Relaxed structures from a DFT study of interstitial H at the coherent twin boundary on (111) in BAs (F-43m)

They can include metastable forms and reference structures, such as a clean host or a free molecule. Learned potentials proposed many of the starting structures, and made any amorphous part.

A guest at one site (As144B144H, charge +1), relaxed in r2SCAN:
289
Lattice="10.1496 -5.8599 0 0 11.7198 0 0 0 33.1905" pbc="T T T"
As 5.066 -2.925 2.045
As 8.44 -2.922 2.039
As 3.373 -0.005 2.045
As 6.763 0.004 2.044
As 10.135 0.014 2.039
As 5.076 2.943 2.045
As 8.451 2.937 2.045
As 1.649 2.956 2.019
As 3.375 5.87 2.043
As 6.759 5.866 2.044
As 10.138 5.864 2.043
As 1.684 8.795 2.044
B 10.126 -3.902 2.731
B 5.076 -0.969 2.74
B 8.453 -0.972 2.739
B 3.365 1.965 2.681
B 6.762 1.951 2.74
B 10.143 1.963 2.74
B 1.677 4.904 2.731
B 5.067 4.893 2.737
B 8.448 4.888 2.741
B 3.375 7.822 2.741
B 6.756 7.817 2.74
B 1.681 10.748 2.737
As 3.071 2.135 4.678
As 10.087 -3.892 4.803
As 1.687 -0.973 4.805
As 5.097 -1.024 4.814
As 8.454 -0.973 4.812
As 6.82 1.96 4.814
As 1.649 4.933 4.803
As 5.07 4.888 4.805
As 8.452 4.883 4.812
As 0.009 7.827 4.813
As 3.382 7.821 4.812
As 6.76 7.801 4.812
B 6.785 -1.979 5.516
B 3.381 -1.946 5.516
B 10.135 -1.943 5.511
B 1.616 0.977 5.505
B 8.492 0.976 5.516
H 4.256 1.457 5.506
B 6.76 3.907 5.516
B 10.146 3.914 5.511
B 3.346 3.975 5.505
B 5.068 6.838 5.511
B 8.433 6.825 5.514
B 1.691 6.867 5.514
B 5.345 0.823 5.624
As 6.781 -1.969 7.589
As 1.701 0.983 7.579
As 8.48 0.974 7.589
As 0.002 3.907 7.582
As 3.384 3.897 7.579
As 6.776 3.905 7.583
As 1.702 6.836 7.583
As 5.083 6.833 7.581
As 8.465 6.83 7.583
As 0.009 9.764 7.581
As 3.391 9.761 7.583
As 5.137 0.942 7.655
B 5.083 -2.935 8.276
B 8.469 -2.941 8.277
B 0.011 -0.005 8.27
B 3.397 -0.009 8.268
B 6.819 -0.028 8.315
B 1.694 2.93 8.272
B 5.091 2.925 8.268
B 8.468 2.928 8.276
B 0.016 5.858 8.277
B 3.395 5.856 8.27
B 6.774 5.857 8.275
B 1.7 8.788 8.275
As 5.084 -2.934 10.369
As 8.469 -2.936 10.37
As 0.01 -0.004 10.366
As 3.391 -0.004 10.367
As 6.79 -0.012 10.393
As 1.699 2.927 10.367
As 5.084 2.928 10.367
As 8.467 2.927 10.369
As 0.012 5.856 10.37
As 3.393 5.856 10.366
As 6.775 5.857 10.368
As 1.7 8.786 10.368
B 8.468 -4.888 11.061
B 3.391 -1.958 11.061
B 6.777 -1.965 11.071
B 1.7 0.974 11.059
B 5.087 0.971 11.06
B 8.475 0.975 11.071
B 0.009 3.903 11.062
B 3.391 3.903 11.059
B 6.776 3.904 11.061
B 1.702 6.833 11.061
B 5.083 6.832 11.061
B 0.009 9.763 11.061
As 8.466 -4.887 13.13
As 3.391 -1.956 13.13
As 6.775 -1.96 13.136
As 1.7 0.974 13.129
As 5.083 0.974 13.13
As 8.47 0.975 13.136
As 0.008 3.903 13.131
As 3.391 3.904 13.129
As 6.774 3.904 13.13
As 1.701 6.834 13.13
As 5.082 6.833 13.13
As 0.008 9.764 13.13
B 1.699 -0.979 13.817
B 5.082 -0.98 13.818
B 8.466 -0.98 13.82
B 0.008 1.95 13.817
B 3.391 1.951 13.817
B 6.774 1.951 13.818
B 1.699 4.881 13.817
B 5.082 4.88 13.817
B 8.466 4.88 13.818
B 0.01 7.812 13.82
B 3.391 7.811 13.818
B 6.774 7.808 13.82
As 6.773 -3.91 15.891
As 1.698 -0.978 15.889
As 5.081 -0.978 15.889
As 8.465 -0.979 15.89
As 0.006 1.951 15.889
As 3.389 1.952 15.889
As 6.772 1.952 15.889
As 1.698 4.881 15.889
As 5.081 4.881 15.889
As 8.464 4.881 15.889
As 0.007 7.812 15.891
As 3.389 7.812 15.889
B 5.081 -2.932 16.577
B 8.464 -2.932 16.578
B 0.005 -0.002 16.577
B 3.389 -0.002 16.577
B 6.772 -0.002 16.577
B 1.697 2.928 16.577
B 5.08 2.928 16.577
B 8.464 2.928 16.577
B 0.006 5.858 16.578
B 3.389 5.858 16.577
B 6.772 5.857 16.578
B 1.698 8.789 16.578
As 5.079 -2.931 18.649
As 8.462 -2.931 18.649
As 0.004 -0.001 18.648
As 3.387 0 18.649
As 6.77 -0.001 18.649
As 1.696 2.929 18.648
As 5.079 2.929 18.649
As 8.462 2.929 18.649
As 0.004 5.859 18.649
As 3.387 5.859 18.648
As 6.77 5.859 18.649
As 1.696 8.79 18.649
B 8.461 -4.884 19.337
B 3.387 -1.954 19.337
B 6.77 -1.954 19.337
B 1.695 0.976 19.337
B 5.078 0.976 19.337
B 8.462 0.976 19.337
B 0.004 3.906 19.337
B 3.387 3.906 19.337
B 6.77 3.906 19.337
B 1.695 6.836 19.337
B 5.078 6.836 19.337
B 0.004 9.766 19.337
As 8.46 -4.883 21.408
As 3.385 -1.953 21.408
As 6.768 -1.953 21.408
As 1.693 0.977 21.408
As 5.077 0.977 21.408
As 8.46 0.977 21.408
As 0.002 3.907 21.408
As 3.385 3.907 21.408
As 6.768 3.907 21.408
As 1.694 6.837 21.408
As 5.077 6.837 21.408
As 0.002 9.767 21.408
B 6.768 -3.906 22.097
B 1.693 -0.976 22.097
B 5.076 -0.976 22.097
B 8.459 -0.976 22.097
B 0.001 1.954 22.097
B 3.385 1.954 22.096
B 6.768 1.954 22.097
B 1.693 4.884 22.097
B 5.076 4.884 22.097
B 8.459 4.884 22.097
B 0.001 7.814 22.097
B 3.385 7.814 22.097
As 6.766 -3.905 24.166
As 1.691 -0.975 24.166
As 5.075 -0.975 24.166
As 8.458 -0.975 24.166
As 0 1.955 24.166
As 3.383 1.955 24.166
As 6.766 1.955 24.166
As 1.691 4.885 24.166
As 5.075 4.885 24.166
As 8.458 4.885 24.166
As 0 7.815 24.166
As 3.383 7.815 24.166
B 5.074 -2.928 24.857
B 8.457 -2.928 24.856
B -0.001 0.002 24.857
B 3.382 0.002 24.856
B 6.766 0.002 24.856
B 1.691 2.932 24.857
B 5.074 2.932 24.856
B 8.457 2.932 24.856
B -0.001 5.862 24.856
B 3.383 5.862 24.857
B 6.766 5.862 24.856
B 1.691 8.792 24.856
As 10.147 -5.857 26.949
As 5.072 -2.927 26.949
As 8.455 -2.927 26.949
As 3.38 0.003 26.949
As 6.763 0.003 26.948
As 10.147 0.003 26.949
As 1.689 2.933 26.949
As 5.072 2.933 26.949
As 8.455 2.933 26.949
As 3.381 5.863 26.949
As 6.764 5.863 26.949
As 1.689 8.793 26.949
B 6.763 -3.903 27.644
B 10.147 -3.903 27.644
B 1.689 -0.973 27.644
B 5.072 -0.973 27.644
B 8.455 -0.973 27.643
B 3.38 1.957 27.644
B 6.763 1.957 27.644
B 10.147 1.957 27.644
B 1.689 4.887 27.644
B 5.072 4.887 27.644
B 8.455 4.886 27.644
B 3.38 7.817 27.644
As 6.761 -3.902 29.711
As 10.144 -3.903 29.711
As 1.686 -0.973 29.711
As 5.069 -0.972 29.711
As 8.452 -0.971 29.709
As 3.379 1.957 29.711
As 6.761 1.958 29.711
As 10.145 1.958 29.711
As 1.687 4.888 29.711
As 5.07 4.888 29.711
As 8.453 4.887 29.711
As 3.378 7.818 29.711
B 8.453 -4.879 30.401
B 3.378 -1.948 30.401
B 6.761 -1.948 30.4
B 10.143 -1.948 30.396
B 1.687 0.981 30.4
B 5.07 0.981 30.401
B 8.452 0.982 30.4
B 3.379 3.911 30.4
B 6.761 3.911 30.401
B 10.144 3.911 30.402
B 1.687 6.842 30.401
B 5.07 6.842 30.402
As 8.45 -4.878 32.471
As 3.376 -1.949 32.472
As 6.758 -1.948 32.47
As 10.136 -1.944 32.466
As 1.684 0.979 32.47
As 5.07 0.981 32.472
As 8.45 0.983 32.47
As 3.378 3.914 32.47
As 6.761 3.913 32.472
As 10.143 3.911 32.472
As 1.685 6.843 32.471
As 5.068 6.842 32.472
B 1.68 2.938 33.142
B 10.141 -5.855 33.163
B 5.068 -2.924 33.164
B 8.448 -2.924 33.16
B 3.378 0.006 33.163
B 6.761 0.005 33.163
B 10.141 0.009 33.16
B 5.069 2.934 33.163
B 8.451 2.935 33.164
B 3.376 5.867 33.163
B 6.759 5.865 33.164
B 1.685 8.796 33.164

A guest at one site (As144B144H, charge +1), relaxed in r2SCAN:
289
Lattice="10.1496 -5.8599 0 0 11.7198 0 0 0 33.1905" pbc="T T T"
As 5.075 -2.929 2.042
As 8.448 -2.923 2.025
As 3.389 -0.003 2.024
As 6.767 0.002 2.042
As 1.691 2.938 2.024
As 5.091 2.94 2.016
As 8.459 2.931 2.041
As -0.001 5.861 2.041
As 3.384 5.862 2.042
As 6.766 5.862 2.041
As 10.145 5.858 2.029
As 1.692 8.779 2.025
B 6.767 -3.905 2.734
B 10.138 -3.898 2.697
B 5.076 -0.976 2.732
B 8.459 -0.976 2.735
B 3.401 1.965 2.673
B 6.767 1.954 2.733
B 1.692 4.886 2.732
B 5.075 4.885 2.733
B 8.457 4.884 2.732
B 0 7.815 2.734
B 3.384 7.815 2.735
B 1.692 10.73 2.695
As 3.424 1.979 4.726
As 6.765 -3.905 4.808
As 10.117 -3.887 4.762
As 5.077 -0.978 4.805
As 8.458 -0.976 4.811
As 6.766 1.954 4.809
As 10.149 1.953 4.808
As 1.691 4.888 4.805
As 5.074 4.885 4.809
As 8.454 4.882 4.806
As 3.382 7.815 4.811
As 1.691 10.706 4.76
B 1.693 0.978 5.165
B 6.767 -1.953 5.506
B 3.388 -1.946 5.504
B 5.069 0.972 5.497
B 8.457 0.977 5.504
B 0.007 3.91 5.504
B 3.375 3.906 5.497
B 6.763 3.906 5.505
B 10.143 3.911 5.5
B 1.691 6.84 5.506
B 5.074 6.838 5.504
B 8.457 6.831 5.501
H 1.949 1.107 6.405
As 8.45 -4.875 7.576
As 6.761 -1.952 7.577
As 10.142 -1.955 7.582
As 5.069 0.985 7.579
As 8.455 0.977 7.576
As 3.387 3.9 7.579
As 6.766 3.908 7.577
As 1.689 6.834 7.577
As 5.072 6.836 7.576
As 0.002 9.758 7.576
As 3.376 9.763 7.582
As 1.685 0.974 7.965
B 8.453 -2.927 8.279
B 3.422 -0.025 8.339
B 6.762 0.001 8.272
B 10.147 0.001 8.275
B 5.076 2.932 8.279
B 8.455 2.93 8.273
B 1.688 2.978 8.337
B 10.103 5.834 8.309
B 3.381 5.858 8.272
B 6.763 5.86 8.274
B 1.691 8.786 8.279
B 5.073 8.79 8.275
As 5.076 -2.932 10.371
As 8.456 -2.927 10.375
As 3.405 -0.012 10.431
As 6.769 0.001 10.37
As 10.148 0.004 10.371
As 5.076 2.932 10.375
As 8.456 2.929 10.369
As 1.691 2.956 10.43
As 3.384 5.863 10.37
As 6.763 5.86 10.369
As 10.134 5.852 10.418
As 1.692 8.788 10.375
B 8.444 -4.876 11.078
B 6.764 -1.951 11.068
B 10.136 -1.942 11.084
B 1.693 0.979 11.093
B 5.09 0.984 11.084
B 8.457 0.978 11.067
B 3.396 3.918 11.083
B 6.768 3.909 11.068
B 10.148 3.893 11.078
B 1.691 6.835 11.068
B 5.075 6.837 11.067
B 3.385 9.751 11.084
As 8.454 -4.881 13.145
As 6.766 -1.951 13.138
As 10.145 -1.948 13.149
As 5.081 0.98 13.149
As 8.458 0.978 13.137
As 3.388 3.912 13.149
As 6.767 3.908 13.138
As 1.692 6.837 13.138
As 5.075 6.837 13.137
As -0.001 9.764 13.145
As 3.384 9.761 13.149
As 1.691 0.978 13.157
B 6.763 -3.904 13.828
B 10.146 -3.903 13.832
B 5.076 -0.976 13.83
B 8.454 -0.973 13.83
B 3.387 1.957 13.832
B 6.77 1.957 13.83
B 1.691 4.886 13.83
B 5.079 4.887 13.83
B 8.457 4.884 13.828
B 0 7.811 13.828
B 3.383 7.809 13.831
B 1.691 10.74 13.832
As 6.766 -3.905 15.899
As 10.148 -3.904 15.902
As 1.692 -0.977 15.902
As 5.076 -0.976 15.9
As 8.456 -0.974 15.9
As 3.385 1.956 15.902
As 6.768 1.956 15.9
As 1.692 4.885 15.9
As 5.077 4.886 15.9
As 8.458 4.884 15.899
As 0 7.813 15.899
As 3.384 7.812 15.9
B 5.074 -2.929 16.587
B 8.456 -2.928 16.587
B 0 0.001 16.586
B 3.384 0.001 16.586
B 6.766 0.002 16.587
B 1.692 2.932 16.586
B 5.077 2.932 16.587
B 8.459 2.931 16.587
B -0.001 5.861 16.587
B 3.384 5.86 16.587
B 6.767 5.862 16.587
B 1.692 8.789 16.587
As 5.075 -2.929 18.657
As 8.458 -2.928 18.657
As 0 0.001 18.657
As 3.384 0.001 18.657
As 6.766 0.002 18.657
As 1.692 2.931 18.657
As 5.076 2.932 18.657
As 8.459 2.931 18.657
As 0 5.861 18.657
As 3.384 5.861 18.657
As 6.767 5.862 18.657
As 1.692 8.79 18.657
B 8.458 -4.882 19.344
B 3.383 -1.952 19.343
B 6.766 -1.952 19.344
B 1.692 0.978 19.343
B 5.075 0.978 19.344
B 8.458 0.978 19.344
B 0 3.908 19.343
B 3.384 3.908 19.344
B 6.767 3.908 19.344
B 1.692 6.837 19.344
B 5.075 6.838 19.344
B 0 9.768 19.344
As 8.458 -4.882 21.413
As 3.384 -1.952 21.413
As 6.767 -1.952 21.413
As 1.692 0.978 21.413
As 5.075 0.978 21.413
As 8.458 0.978 21.413
As 0 3.908 21.413
As 3.384 3.908 21.413
As 6.767 3.908 21.413
As 1.692 6.838 21.413
As 5.075 6.838 21.413
As 0.001 9.768 21.413
B 6.767 -3.905 22.101
B 1.692 -0.975 22.1
B 5.075 -0.975 22.101
B 8.458 -0.975 22.1
B 0 1.955 22.1
B 3.383 1.955 22.101
B 6.767 1.955 22.101
B 1.692 4.884 22.101
B 5.075 4.885 22.101
B 8.458 4.885 22.101
B 0 7.815 22.101
B 3.383 7.814 22.1
As 6.767 -3.905 24.169
As 1.692 -0.975 24.169
As 5.075 -0.975 24.169
As 8.459 -0.975 24.169
As 0.001 1.955 24.169
As 3.384 1.955 24.169
As 6.767 1.955 24.169
As 1.692 4.885 24.169
As 5.075 4.885 24.169
As 8.459 4.885 24.169
As 0.001 7.815 24.169
As 3.384 7.815 24.169
B 5.075 -2.929 24.858
B 8.458 -2.929 24.858
B 0.001 0.002 24.857
B 3.383 0.001 24.858
B 6.767 0.001 24.857
B 1.692 2.931 24.858
B 5.075 2.931 24.858
B 8.459 2.931 24.858
B 0 5.861 24.858
B 3.384 5.861 24.857
B 6.767 5.861 24.858
B 1.692 8.791 24.858
As 5.075 -2.929 26.949
As 8.458 -2.928 26.949
As 0.001 0.002 26.948
As 3.383 0.002 26.949
As 6.767 0.002 26.948
As 1.692 2.931 26.949
As 5.075 2.932 26.949
As 8.459 2.931 26.949
As 0 5.861 26.949
As 3.384 5.861 26.948
As 6.767 5.862 26.949
As 1.692 8.791 26.949
B 6.767 -3.905 27.643
B 1.692 -0.975 27.643
B 5.075 -0.975 27.641
B 8.458 -0.975 27.642
B 0 1.955 27.643
B 3.384 1.955 27.643
B 6.768 1.955 27.642
B 1.692 4.885 27.641
B 5.076 4.885 27.642
B 8.459 4.885 27.641
B 0.001 7.814 27.643
B 3.384 7.814 27.642
As 6.766 -3.905 29.709
As 1.692 -0.976 29.709
As 5.075 -0.975 29.707
As 8.457 -0.975 29.708
As 0 1.955 29.709
As 3.384 1.955 29.709
As 6.768 1.955 29.708
As 1.692 4.884 29.707
As 5.076 4.885 29.708
As 8.46 4.885 29.706
As 0 7.814 29.709
As 3.384 7.813 29.708
B 8.458 -4.882 30.396
B 3.384 -1.953 30.395
B 6.765 -1.951 30.396
B 1.692 0.978 30.396
B 5.077 0.978 30.395
B 8.459 0.978 30.399
B 0 3.909 30.395
B 3.384 3.909 30.395
B 6.77 3.91 30.394
B 1.692 6.836 30.396
B 5.075 6.838 30.399
B 0 9.767 30.396
As 8.456 -4.881 32.465
As 3.384 -1.955 32.464
As 6.764 -1.95 32.465
As 10.148 -1.95 32.464
As 1.692 0.978 32.465
As 5.078 0.979 32.464
As 8.458 0.978 32.469
As 3.385 3.91 32.464
As 6.772 3.911 32.462
As 1.692 6.834 32.465
As 5.075 6.838 32.469
As 0 9.766 32.465
B 8.454 -2.926 33.15
B 3.386 -0.001 33.148
B 1.691 2.935 33.148
B 5.083 2.936 33.143
B 1.692 8.786 33.149
B 10.148 -5.859 33.152
B 5.075 -2.929 33.159
B 6.767 0.002 33.16
B 8.459 2.931 33.159
B 0 5.862 33.159
B 3.384 5.862 33.16
B 6.767 5.862 33.159

A guest at one site (As144B144H, charge +1), relaxed in r2SCAN:
289
Lattice="10.1496 -5.8599 0 0 11.7198 0 0 0 33.1905" pbc="T T T"
As 8.452 -2.933 2.044
As 3.377 -0.002 2.045
As 6.761 -0.003 2.045
As 10.144 -0.004 2.043
As 1.685 2.928 2.045
As 5.067 2.927 2.047
As 8.451 2.927 2.043
As 3.377 5.858 2.045
As 6.759 5.857 2.043
As 10.144 5.858 2.044
As 1.685 8.788 2.044
As 5.067 8.789 2.043
B 10.144 -3.909 2.735
B 5.068 -0.979 2.735
B 8.452 -0.98 2.734
B 3.374 1.949 2.739
B 10.143 1.949 2.731
B 6.76 1.95 2.734
B 1.686 4.881 2.735
B 5.068 4.881 2.734
B 8.451 4.88 2.73
B 3.376 7.812 2.734
B 6.758 7.811 2.731
B 1.685 10.742 2.735
As 10.141 -3.909 4.806
As 5.067 -0.979 4.806
As 8.451 -0.982 4.805
As 3.373 1.949 4.814
As 6.758 1.949 4.804
As 10.141 1.944 4.799
As 1.685 4.88 4.806
As 5.066 4.88 4.804
As 8.447 4.878 4.799
As 3.374 7.811 4.805
As 6.753 7.812 4.799
As 1.684 10.739 4.806
B 6.758 -1.956 5.496
B 10.144 -1.957 5.498
B 1.677 0.969 5.507
B 5.067 0.973 5.498
B 8.45 0.97 5.494
B 3.375 3.904 5.498
B 6.757 3.902 5.493
B 10.14 3.898 5.48
B 1.684 6.833 5.496
B 5.064 6.834 5.494
B 8.444 6.834 5.48
B 3.376 9.765 5.498
As 10.138 3.876 7.544
As 8.425 6.843 7.544
As 6.756 -1.957 7.566
As 10.144 -1.955 7.569
As 1.684 0.974 7.588
As 5.07 0.976 7.568
As 8.448 0.964 7.562
As 3.379 3.904 7.568
As 6.755 3.901 7.562
As 1.683 6.831 7.566
As 5.058 6.836 7.562
As 3.378 9.765 7.569
B 10.113 5.84 8.206
B 8.451 -2.931 8.257
B 3.38 -0.001 8.267
B 6.759 -0.006 8.264
B 10.142 -0.003 8.264
B 1.688 2.929 8.267
B 5.069 2.928 8.264
B 8.443 2.914 8.252
B 3.373 5.858 8.264
B 6.744 5.856 8.252
B 1.686 8.786 8.257
B 5.067 8.787 8.264
As 9.843 5.684 10.231
As 8.455 -2.934 10.349
As 8.42 2.886 10.347
As 6.708 5.85 10.347
As 1.686 8.79 10.349
As 5.07 -2.925 10.357
As 3.44 -0.005 10.361
As 6.778 -0.01 10.358
As 5.072 2.93 10.358
As 1.715 2.984 10.361
As 0 5.855 10.357
As 3.379 5.877 10.358
B 6.764 -1.958 11.061
B 10.146 -1.958 11.068
H 0.867 0.502 11.079
B 5.111 0.98 11.067
B 8.46 0.95 11.065
B 10.114 3.842 11.06
B 3.404 3.938 11.067
B 6.754 3.901 11.06
B 1.686 6.839 11.061
B 8.383 6.839 11.06
B 5.052 6.853 11.065
B 3.377 9.768 11.068
B 1.965 1.136 11.169
As 8.467 -4.886 13.13
As 3.394 -1.95 13.132
As 6.776 -1.948 13.129
As 5.098 0.982 13.138
As 8.469 0.98 13.133
As 0.007 3.916 13.132
As 3.399 3.926 13.138
As 6.771 3.91 13.13
As 1.7 6.844 13.129
As 5.083 6.846 13.133
As 0.001 9.778 13.13
As 1.753 1.013 13.205
B 6.777 -3.898 13.82
B 1.708 -0.969 13.816
B 5.086 -0.972 13.822
B 8.466 -0.971 13.823
B 0.013 1.965 13.816
B 6.783 1.959 13.825
B 1.7 4.892 13.822
B 5.087 4.897 13.825
B 8.461 4.886 13.821
B 0.012 7.82 13.82
B 3.391 7.819 13.823
B 3.436 1.985 13.86
As 6.777 -3.9 15.893
As 1.701 -0.97 15.894
As 5.085 -0.971 15.894
As 8.467 -0.97 15.894
As 0.009 1.96 15.894
As 3.408 1.969 15.919
As 6.779 1.96 15.897
As 1.7 4.891 15.894
As 5.086 4.893 15.897
As 8.466 4.889 15.895
As 0.01 7.821 15.893
As 3.392 7.819 15.894
B 5.084 -2.924 16.581
B 8.467 -2.923 16.582
B 0.008 0.006 16.581
B 3.395 0.007 16.584
B 6.776 0.006 16.583
B 1.702 2.939 16.584
B 5.095 2.943 16.596
B 8.469 2.936 16.584
B 0.008 5.867 16.581
B 3.392 5.867 16.583
B 6.776 5.868 16.584
B 1.701 8.796 16.582
As 5.083 -2.925 18.654
As 8.466 -2.924 18.654
As 0.008 0.006 18.654
As 3.391 0.005 18.656
As 6.774 0.006 18.655
As 1.699 2.936 18.656
As 5.088 2.939 18.663
As 8.467 2.936 18.656
As 0.008 5.866 18.654
As 3.391 5.866 18.655
As 6.775 5.866 18.656
As 1.7 8.796 18.654
B 8.466 -4.877 19.343
B 3.391 -1.949 19.343
B 6.774 -1.948 19.342
B 1.699 0.982 19.342
B 5.083 0.982 19.344
B 8.466 0.982 19.343
B 0.007 3.913 19.343
B 3.391 3.913 19.344
B 6.777 3.914 19.347
B 1.699 6.842 19.342
B 5.082 6.842 19.343
B 0.008 9.772 19.343
As 8.464 -4.878 21.414
As 3.389 -1.949 21.414
As 6.772 -1.949 21.414
As 1.697 0.981 21.414
As 5.081 0.981 21.415
As 8.464 0.981 21.414
As 0.006 3.912 21.414
As 3.389 3.912 21.415
As 6.774 3.912 21.417
As 1.697 6.841 21.414
As 5.081 6.841 21.414
As 0.006 9.771 21.414
B 6.772 -3.902 22.102
B 1.697 -0.972 22.102
B 5.08 -0.973 22.102
B 8.463 -0.972 22.102
B 0.005 1.958 22.102
B 3.388 1.958 22.102
B 6.772 1.958 22.102
B 1.697 4.888 22.102
B 5.08 4.888 22.102
B 8.464 4.888 22.103
B 0.005 7.818 22.102
B 3.388 7.817 22.102
As 6.77 -3.903 24.172
As 1.695 -0.973 24.172
As 5.078 -0.974 24.172
As 8.462 -0.973 24.172
As 0.004 1.957 24.172
As 3.387 1.957 24.172
As 6.77 1.957 24.172
As 1.695 4.887 24.172
As 5.078 4.887 24.172
As 8.462 4.887 24.172
As 0.004 7.817 24.172
As 3.387 7.816 24.172
B 5.078 -2.927 24.861
B 8.461 -2.927 24.861
B 0.003 0.003 24.862
B 3.386 0.003 24.861
B 6.769 0.003 24.861
B 1.695 2.933 24.861
B 5.078 2.933 24.861
B 8.461 2.933 24.861
B 0.003 5.863 24.861
B 3.386 5.863 24.861
B 6.77 5.863 24.861
B 1.695 8.793 24.861
As 5.075 -2.928 26.954
As 8.459 -2.928 26.954
As 0.001 0.002 26.954
As 3.384 0.002 26.954
As 6.767 0.002 26.954
As 1.692 2.932 26.954
As 5.075 2.932 26.954
As 8.459 2.932 26.954
As 0.001 5.862 26.954
As 3.384 5.862 26.954
As 6.767 5.862 26.954
As 1.692 8.792 26.954
B 6.767 -3.905 27.648
B 1.692 -0.975 27.648
B 5.075 -0.975 27.648
B 8.459 -0.975 27.648
B 0.001 1.955 27.648
B 3.384 1.955 27.648
B 6.767 1.955 27.648
B 1.692 4.885 27.648
B 5.075 4.885 27.648
B 8.458 4.885 27.648
B 0 7.815 27.648
B 3.384 7.815 27.648
As 6.765 -3.906 29.715
As 10.148 -3.906 29.715
As 1.69 -0.976 29.715
As 5.073 -0.976 29.715
As 8.456 -0.977 29.715
As 3.382 1.954 29.715
As 6.765 1.953 29.715
As 10.148 1.954 29.715
As 1.69 4.883 29.715
As 5.073 4.883 29.715
As 8.456 4.883 29.715
As 3.381 7.814 29.715
B 8.456 -4.883 30.404
B 3.381 -1.953 30.404
B 6.765 -1.953 30.404
B 10.148 -1.953 30.404
B 1.69 0.977 30.404
B 5.073 0.977 30.404
B 8.456 0.977 30.404
B 3.381 3.907 30.404
B 6.764 3.906 30.404
B 10.148 3.907 30.404
B 1.69 6.837 30.404
B 5.073 6.837 30.404
As 6.762 -1.955 32.474
As 10.146 -1.955 32.474
As 1.688 0.976 32.474
As 5.071 0.975 32.475
As 8.454 0.975 32.474
As 3.379 3.906 32.475
As 6.762 3.905 32.475
As 10.145 3.906 32.474
As 1.688 6.836 32.474
As 5.07 6.836 32.474
As 8.454 6.835 32.474
As 3.379 9.766 32.474
B 8.454 -2.932 33.164
B 3.379 -0.001 33.165
B 6.762 -0.002 33.164
B 10.146 -0.002 33.163
B 1.688 2.928 33.165
B 5.069 2.928 33.166
B 8.453 2.928 33.163
B 3.379 5.859 33.164
B 6.762 5.859 33.163
B 10.146 5.859 33.164
B 1.687 8.789 33.164
B 5.07 8.789 33.163
